Relaxed structures from a DFT study of the ligand transfer O* + Hacac → O-H* + acac*, which hands acac to a top Ga atom (originally bonded to 3 O) on bare β-Ga2O3(010)

They can include metastable forms and reference structures, such as a clean host or a free molecule. Learned potentials proposed many of the starting structures, and made any amorphous part.

A slab (C5Ga48H8O74), relaxed in r2SCAN+rVV10 with the first 40 atoms held:
135
Lattice="11.595 0 0 -2.9132 11.8541 0 0 0 27.5" pbc="T T F"
O 1.456 0.069 6.014
O 7.253 0.069 6.014
O 1.499 3.641 6.036
O 7.296 3.641 6.036
O 4.134 3.983 6
O 9.931 3.983 6
O -1.263 7.878 6
O 4.535 7.878 6
O 1.372 8.219 6.035
O 7.17 8.219 6.035
O 1.416 11.791 6.014
O 7.213 11.791 6.014
Ga 1.415 1.8 6.404
Ga 7.213 1.8 6.404
Ga -0.049 4.481 6.366
Ga 5.748 4.481 6.366
Ga 2.92 7.38 6.366
Ga 8.718 7.38 6.366
Ga 1.456 10.06 6.404
Ga 7.253 10.06 6.404
Ga 4.34 0.983 7.488
Ga 10.137 0.983 7.488
Ga 3.006 4.064 7.471
Ga 8.803 4.064 7.471
Ga -0.135 7.796 7.471
Ga 5.663 7.796 7.471
Ga -1.469 10.877 7.488
Ga 4.329 10.877 7.488
O 0.099 5.854 7.574
O 5.896 5.854 7.574
O 2.772 6.006 7.574
O 8.57 6.006 7.574
O 0.068 2.008 7.723
O 5.866 2.008 7.723
O 2.818 2.07 7.684
O 8.616 2.07 7.684
O 0.053 9.79 7.684
O 5.85 9.79 7.684
O 2.803 9.852 7.722
O 8.6 9.852 7.722
O 9.987 4.071 9.048
O 1.494 0.002 9.09
O 4.287 0.003 9.084
O 10.092 0.019 9.106
O 1.559 3.876 9.127
O 7.362 3.871 9.119
O 4.185 4.063 9.059
O -1.312 7.797 9.059
O 4.482 7.786 9.051
O 1.315 7.986 9.129
O 7.106 7.986 9.121
O 4.374 11.838 9.111
Ga 1.322 1.907 9.241
Ga 7.128 1.891 9.246
Ga 0.008 4.924 9.193
Ga 5.807 4.909 9.188
Ga 2.865 6.937 9.195
Ga 8.661 6.95 9.189
Ga 1.549 9.953 9.243
Ga 7.339 9.964 9.25
Ga 3.003 4.018 10.549
Ga 8.799 4.032 10.53
Ga 5.669 7.828 10.538
Ga 4.328 1.008 10.591
Ga 10.118 1.014 10.638
Ga -0.131 7.849 10.551
Ga -1.458 10.857 10.607
O 0.145 1.862 10.738
O 5.942 1.867 10.742
O 2.77 2.052 10.675
O 8.564 2.054 10.674
O 0.047 5.944 10.698
O 2.833 5.92 10.703
O 5.835 5.916 10.697
O 8.629 5.939 10.697
O 0.099 9.817 10.676
O 5.905 9.803 10.672
O 2.721 10.007 10.739
O 8.522 10.001 10.748
Ga 4.351 10.844 10.653
O 10.069 3.967 12.021
O 4.404 7.894 12.028
O 1.524 3.875 12.1
O 4.274 3.898 12.092
O 7.31 3.87 12.101
O -1.396 7.941 12.081
O 1.351 7.999 12.105
O 7.159 7.98 12.103
O 4.232 0.104 12.227
O -1.365 11.789 12.235
O 10.033 0.069 12.254
Ga 1.304 1.883 12.318
Ga 7.161 1.873 12.319
Ga -0.001 4.961 12.292
Ga 5.793 4.954 12.303
Ga 2.872 6.916 12.294
Ga 8.677 6.904 12.304
Ga 1.575 9.999 12.325
Ga 7.31 9.972 12.334
O 4.437 11.791 12.259
Ga 8.745 4.136 13.342
Ga 4.392 1.544 13.355
Ga 2.909 4.154 13.388
Ga -0.042 7.726 13.388
Ga 5.724 7.73 13.359
Ga -1.519 10.383 13.408
Ga 10.202 1.338 13.561
Ga 4.286 10.543 13.624
O 8.669 2.314 13.715
O 5.818 9.549 13.706
O 6.024 1.934 13.813
O 0.188 2.04 13.778
O 2.844 2.328 13.805
O 2.87 5.882 13.783
O 8.682 5.856 13.784
O 0.006 5.993 13.783
O 5.792 6.001 13.78
O 0.025 9.558 13.788
O 2.674 9.883 13.786
O 8.452 9.942 13.814
O 4.741 11.43 15.333
H 6.197 11.733 15.389
O 9.853 0.566 15.554
H 2.264 11.57 15.669
H 10.824 2.893 15.883
C 7.118 0.46 16.086
C 9.287 1.512 16.332
C 5.669 0.375 16.387
H 5.22 1.367 16.411
C 7.961 1.433 16.67
C 10.218 2.58 16.741
H 9.691 3.428 17.171
H 7.536 2.194 17.306
H 2.645 11.785 17.383
H 10.926 2.18 17.474

A slab (C5Ga48H8O74), relaxed in r2SCAN+rVV10 with the first 40 atoms held:
135
Lattice="11.595 0 0 -2.9132 11.8541 0 0 0 27.5" pbc="T T F"
O 1.456 0.069 6.014
O 7.253 0.069 6.014
O 1.499 3.641 6.036
O 7.296 3.641 6.036
O 4.134 3.983 6
O 9.931 3.983 6
O -1.263 7.878 6
O 4.535 7.878 6
O 1.372 8.219 6.035
O 7.17 8.219 6.035
O 1.416 11.791 6.014
O 7.213 11.791 6.014
Ga 1.415 1.8 6.404
Ga 7.213 1.8 6.404
Ga -0.049 4.481 6.366
Ga 5.748 4.481 6.366
Ga 2.92 7.38 6.366
Ga 8.718 7.38 6.366
Ga 1.456 10.06 6.404
Ga 7.253 10.06 6.404
Ga 4.34 0.983 7.488
Ga 10.137 0.983 7.488
Ga 3.006 4.064 7.471
Ga 8.803 4.064 7.471
Ga -0.135 7.796 7.471
Ga 5.663 7.796 7.471
Ga -1.469 10.877 7.488
Ga 4.329 10.877 7.488
O 0.099 5.854 7.574
O 5.896 5.854 7.574
O 2.772 6.006 7.574
O 8.57 6.006 7.574
O 0.068 2.008 7.723
O 5.866 2.008 7.723
O 2.818 2.07 7.684
O 8.616 2.07 7.684
O 0.053 9.79 7.684
O 5.85 9.79 7.684
O 2.803 9.852 7.722
O 8.6 9.852 7.722
O 4.185 4.069 9.05
O 1.492 0 9.089
O 4.287 0.015 9.103
O 10.088 0.005 9.084
O 1.558 3.874 9.127
O 7.365 3.875 9.115
O 9.986 4.066 9.062
O -1.311 7.793 9.062
O 4.487 7.79 9.053
O 1.31 7.986 9.125
O 7.113 7.986 9.128
O 4.379 11.84 9.112
Ga 1.326 1.904 9.246
Ga 7.128 1.894 9.23
Ga 0.007 4.923 9.196
Ga 5.808 4.911 9.187
Ga 2.866 6.948 9.19
Ga 8.666 6.942 9.194
Ga 1.547 9.962 9.243
Ga 7.34 9.954 9.25
Ga 3.001 4.029 10.536
Ga 8.796 4.029 10.547
Ga 5.669 7.833 10.542
Ga 4.322 1.009 10.632
Ga 10.12 1.006 10.595
Ga -0.124 7.839 10.553
Ga -1.449 10.847 10.601
O 0.145 1.854 10.742
O 5.933 1.879 10.709
O 2.765 2.049 10.684
O 8.564 2.054 10.672
O 0.02 5.926 10.714
O 2.809 5.932 10.693
O 5.858 5.925 10.691
O 8.66 5.937 10.709
O 0.107 9.808 10.671
O 5.903 9.813 10.683
O 2.731 10 10.731
O 8.518 10.017 10.75
Ga 4.35 10.857 10.661
O 4.25 3.967 12.036
O 4.415 7.882 12.039
O 1.507 3.859 12.11
O 7.337 3.895 12.073
O 10.068 3.892 12.091
O -1.39 7.957 12.084
O 1.356 7.983 12.103
O 7.166 7.995 12.105
O 10.01 0.108 12.23
O -1.334 11.775 12.225
O 4.263 0.074 12.264
Ga 1.342 1.863 12.327
Ga 7.101 1.902 12.272
Ga -0.01 4.943 12.311
Ga 5.79 4.953 12.294
Ga 2.881 6.898 12.301
Ga 8.683 6.923 12.305
Ga 1.599 9.97 12.323
Ga 7.322 9.999 12.341
O 4.414 11.82 12.271
Ga 10.178 1.539 13.368
Ga 2.924 4.132 13.363
Ga 8.704 4.156 13.384
Ga -0.036 7.723 13.392
Ga 5.74 7.729 13.363
Ga -1.498 10.379 13.407
Ga 4.382 1.402 13.52
Ga 4.329 10.546 13.624
O 5.949 2.159 13.683
O 5.847 9.555 13.727
O 0.208 1.948 13.801
O 2.845 2.308 13.777
O 8.628 2.335 13.822
O 2.868 5.857 13.786
O 8.679 5.881 13.787
O -0.008 5.992 13.786
O 5.804 5.994 13.78
O 0.045 9.552 13.794
O 2.719 9.854 13.759
O 8.469 9.951 13.81
O 4.192 11.457 15.363
H 2.61 11.761 15.412
O 4.83 0.608 15.63
H 6.689 11.708 15.58
H 4.772 3.496 15.914
C 7.633 0.515 16.077
C 9.102 0.494 16.312
H 9.521 1.5 16.324
C 5.456 1.564 16.334
C 6.788 1.481 16.66
H 3.553 2.458 16.68
C 4.608 2.725 16.677
H 9.284 0.048 17.295
H 7.217 2.273 17.258
H 4.903 3.154 17.633

A slab (C5Ga48H8O74), relaxed in r2SCAN+rVV10 with the first 40 atoms held:
135
Lattice="11.595 0 0 -2.9132 11.8541 0 0 0 27.5" pbc="T T F"
O 1.456 0.069 6.014
O 7.253 0.069 6.014
O 1.499 3.641 6.036
O 7.296 3.641 6.036
O 4.134 3.983 6
O 9.931 3.983 6
O -1.263 7.878 6
O 4.535 7.878 6
O 1.372 8.219 6.035
O 7.17 8.219 6.035
O 1.416 11.791 6.014
O 7.213 11.791 6.014
Ga 1.415 1.8 6.404
Ga 7.213 1.8 6.404
Ga -0.049 4.481 6.366
Ga 5.748 4.481 6.366
Ga 2.92 7.38 6.366
Ga 8.718 7.38 6.366
Ga 1.456 10.06 6.404
Ga 7.253 10.06 6.404
Ga 4.34 0.983 7.488
Ga 10.137 0.983 7.488
Ga 3.006 4.064 7.471
Ga 8.803 4.064 7.471
Ga -0.135 7.796 7.471
Ga 5.663 7.796 7.471
Ga -1.469 10.877 7.488
Ga 4.329 10.877 7.488
O 0.099 5.854 7.574
O 5.896 5.854 7.574
O 2.772 6.006 7.574
O 8.57 6.006 7.574
O 0.068 2.008 7.723
O 5.866 2.008 7.723
O 2.818 2.07 7.684
O 8.616 2.07 7.684
O 0.053 9.79 7.684
O 5.85 9.79 7.684
O 2.803 9.852 7.722
O 8.6 9.852 7.722
O 1.491 0.003 9.082
O 7.289 0.002 9.087
O 10.088 0.001 9.088
O 1.565 3.881 9.115
O 7.361 3.888 9.127
O 4.193 4.068 9.054
O 9.981 4.08 9.058
O -1.3 7.785 9.088
O 4.494 7.785 9.067
O 1.315 7.979 9.144
O 7.117 7.977 9.135
O 1.38 11.851 9.086
Ga 1.328 1.91 9.236
Ga 7.125 1.911 9.241
Ga 0.01 4.924 9.187
Ga 5.805 4.926 9.195
Ga 2.867 6.945 9.192
Ga 8.675 6.937 9.208
Ga 7.345 9.947 9.248
Ga 1.542 9.94 9.252
Ga 3.009 4.016 10.539
Ga 8.796 4.037 10.547
Ga 4.327 1.011 10.591
Ga 10.113 1.02 10.592
Ga -0.135 7.831 10.619
Ga 5.681 7.833 10.563
Ga -1.447 10.838 10.582
Ga 4.345 10.837 10.589
O 0.133 1.879 10.718
O 5.936 1.88 10.728
O 2.774 2.051 10.655
O 8.558 2.06 10.662
O 0.05 5.923 10.7
O 2.849 5.921 10.698
O 5.845 5.929 10.713
O 8.653 5.948 10.74
O 0.103 9.798 10.667
O 5.901 9.8 10.669
O 8.531 9.982 10.743
O 2.724 9.999 10.753
O 1.521 3.842 12.081
O 4.276 3.918 12.071
O 7.306 3.868 12.121
O 10.049 3.894 12.057
O 4.411 7.928 12.079
O 4.245 0.091 12.213
O 10.034 0.088 12.213
O -1.33 7.928 12.188
O 1.386 7.986 12.159
O 7.171 7.995 12.158
O -1.364 11.8 12.181
O 4.447 11.81 12.19
Ga 1.314 1.861 12.299
Ga 7.116 1.887 12.312
Ga -0.015 4.918 12.27
Ga 5.793 4.963 12.316
Ga 2.894 6.888 12.293
Ga 1.54 10.002 12.347
Ga 7.36 9.992 12.343
Ga 8.721 6.929 12.359
Ga 4.387 1.458 13.417
Ga 10.182 1.469 13.407
Ga 2.911 4.105 13.365
Ga 8.723 4.133 13.386
Ga 5.722 7.758 13.422
Ga -1.491 10.415 13.381
Ga 4.326 10.47 13.414
Ga 0.092 7.714 13.559
O -0.055 5.916 13.741
O 5.867 9.618 13.725
O 0.083 9.666 13.681
O 6.005 1.936 13.802
O 0.201 1.968 13.782
O 2.838 2.285 13.773
O 8.636 2.299 13.777
O 2.859 5.829 13.768
O 8.639 5.85 13.82
O 5.776 6.01 13.794
O 2.723 9.942 13.808
O 8.495 9.956 13.814
H 3.036 8.427 14.963
O 1.236 7.847 15.216
O 3.906 8.064 15.292
H -0.172 5.617 15.936
H 5.545 6.122 15.992
C 1.321 7.05 16.195
C 3.778 7.203 16.29
C 0.099 6.361 16.693
H -0.733 7.067 16.743
C 5.081 6.714 16.792
C 2.574 6.784 16.797
H 5.746 7.556 16.999
H 2.602 6.111 17.641
H 0.251 5.886 17.659
H 4.966 6.104 17.684
